Relaxed structures from a DFT study of the aqueous cleavage of the Si-C bond of Si(OH)2F-CH2SiH3 (a cluster model of SiC or SiCO) by F⁻; 3 further explicit waters

They can include metastable forms and fragments. Learned potentials proposed many of the starting structures.

The reactants' complex (1 C, 2 F, 13 H, 5 O and 2 Si atoms, charge -1, singlet), relaxed in B3LYP-D4 in a continuum of water:
23
pbc="F F F"
O 0.855 0.897 -0.29
Si 0.739 -0.576 0.395
O -0.449 -0.727 1.488
F 0.388 -1.622 -0.819
C 2.365 -1.059 1.109
Si 3.878 -0.844 0.021
F -2.849 -0.4 0.814
O -2.875 2.197 0.831
O -2.445 -0.638 -1.76
O -1.326 1.906 -1.445
H 0.052 1.314 -0.72
H -1.883 2.165 -0.672
H 2.525 -0.473 2.032
H 2.305 -2.119 1.414
H 3.699 -1.533 -1.284
H 4.14 0.593 -0.245
H 5.079 -1.418 0.683
H -2.94 1.201 0.868
H -2.651 -0.605 -0.785
H -1.674 -1.223 -1.823
H -1.422 -0.597 1.227
H -3.781 2.509 0.687
H -1.728 1.05 -1.726

The products' complex (1 C, 2 F, 13 H, 5 O and 2 Si atoms, charge -1, singlet), relaxed in B3LYP-D4 in a continuum of water:
23
pbc="F F F"
O 0.482 0.481 -1.666
Si -0.026 1.95 -1.009
O -0.389 3.241 -2.014
F 1.59 2.456 -0.95
C -1.283 -1.329 1.463
Si -1.056 -2.555 0.074
F -1.682 1.41 -1.061
O -0.117 2.115 0.665
O 2.52 -0.804 -0.344
O 1.963 0.723 1.97
H -0.248 -0.13 -1.849
H -1.32 3.268 -2.275
H -2.3 -0.904 1.445
H -0.561 -0.504 1.369
H -1.995 -3.701 0.203
H -1.302 -1.92 -1.25
H 0.329 -3.1 0.058
H -1.127 -1.817 2.439
H -0.975 1.854 1.028
H 2.255 -1.732 -0.248
H 1.789 -0.385 -0.862
H 1.231 1.251 1.584
H 2.224 0.131 1.231

An intermediate (1 C, 2 F, 13 H, 5 O and 2 Si atoms, charge -1, singlet), relaxed in B3LYP-D4 in a continuum of water:
23
pbc="F F F"
O -1.404 0.4 -0.7
Si 0.138 -0.3 -0.742
O 0.445 -1.699 0.159
F -0.372 -1.296 -2.094
C 1.499 0.506 -1.75
Si 0.944 2.023 -2.685
F 0.527 0.636 0.672
O -0.491 0.335 3.194
O -2.89 0.271 1.669
O 0.209 -2.334 2.804
H -2.163 0.283 2.327
H 0.292 -2.507 -0.352
H 2.333 0.81 -1.096
H 1.893 -0.208 -2.492
H -0.168 1.708 -3.622
H 0.469 3.089 -1.762
H 2.053 2.602 -3.494
H -0.091 0.583 2.335
H -1.974 0.073 -1.412
H 1.092 -2.563 3.13
H -2.41 0.323 0.812
H -0.27 -0.623 3.251
H 0.338 -2.114 1.847

A reactant or product on its own (1 C, 1 F, 7 H, 2 O and 2 Si atoms, singlet), relaxed in B3LYP-D4 in a continuum of water:
13
pbc="F F F"
O 1.239 -0.969 -1.337
Si 0.697 -0.942 0.206
O -0.572 -1.939 0.47
F 1.916 -1.478 1.137
C 0.239 0.766 0.675
Si -1.131 1.597 -0.307
H 1.563 -1.793 -1.733
H -0.51 -2.887 0.274
H -0.06 0.757 1.738
H 1.142 1.397 0.601
H -0.752 1.716 -1.737
H -1.381 2.959 0.229
H -2.391 0.817 -0.216

A reactant or product on its own (1 C, 6 H and 1 Si atoms, singlet), relaxed in B3LYP-D4 in a continuum of water:
8
pbc="F F F"
C 0.059 -0.837 -0.526
Si -0.052 0.743 0.467
H -0.906 -1.06 -1.009
H 0.827 -0.749 -1.311
H 0.325 -1.686 0.125
H -0.41 1.898 -0.4
H 1.245 1.055 1.125
H -1.087 0.636 1.531
